Relaxed point defects in CuBe (Pm-3m)

Each is one defect in a periodic cell, named by the atoms that it adds and removes. Nearby atoms may have rearranged, and its site needn't be the most stable one. Unless it was free, the lattice is the bulk crystal's, which may come from another functional.

One interstitial H atom (Be16Cu16H), relaxed in r2SCAN with the lattice free:
33
Lattice="5.3339 5.4254 0 5.3339 0 5.3339 5.3339 0 -5.3339" pbc="T T T"
Be 6.683 1.564 -4.024
Be 9.344 4.077 -4.024
Cu 5.346 0.019 -2.687
Cu 8.032 2.735 -2.676
Cu 10.669 2.728 -2.676
Be 4.016 1.362 -1.357
Be 6.683 1.386 -1.351
Be 9.35 1.362 -1.357
Be 6.683 4.077 -1.363
Be 9.35 4.102 -1.357
Be 12.017 4.077 -1.351
Cu 2.686 0.019 -0.027
Cu 5.357 0.019 -0.016
Cu 8.009 0.019 -0.016
Cu 5.335 2.728 -0.039
Cu 8.032 2.728 -0.039
Cu 10.669 2.735 -0.039
H 1.349 0.019 1.31
Be 4.022 1.386 1.31
Be 6.683 1.393 1.31
Be 9.344 1.386 1.31
Be 6.683 3.9 1.31
Be 9.356 4.077 1.31
Be 12.017 4.07 1.31
Cu 2.686 0.019 2.647
Cu 5.357 0.019 2.636
Cu 8.009 0.019 2.636
Cu 8.032 2.728 2.658
Cu 10.669 2.735 2.658
Be 6.683 1.386 3.971
Be 9.35 4.102 3.977
Cu 5.346 0.019 5.307
Cu 8.032 2.735 5.295
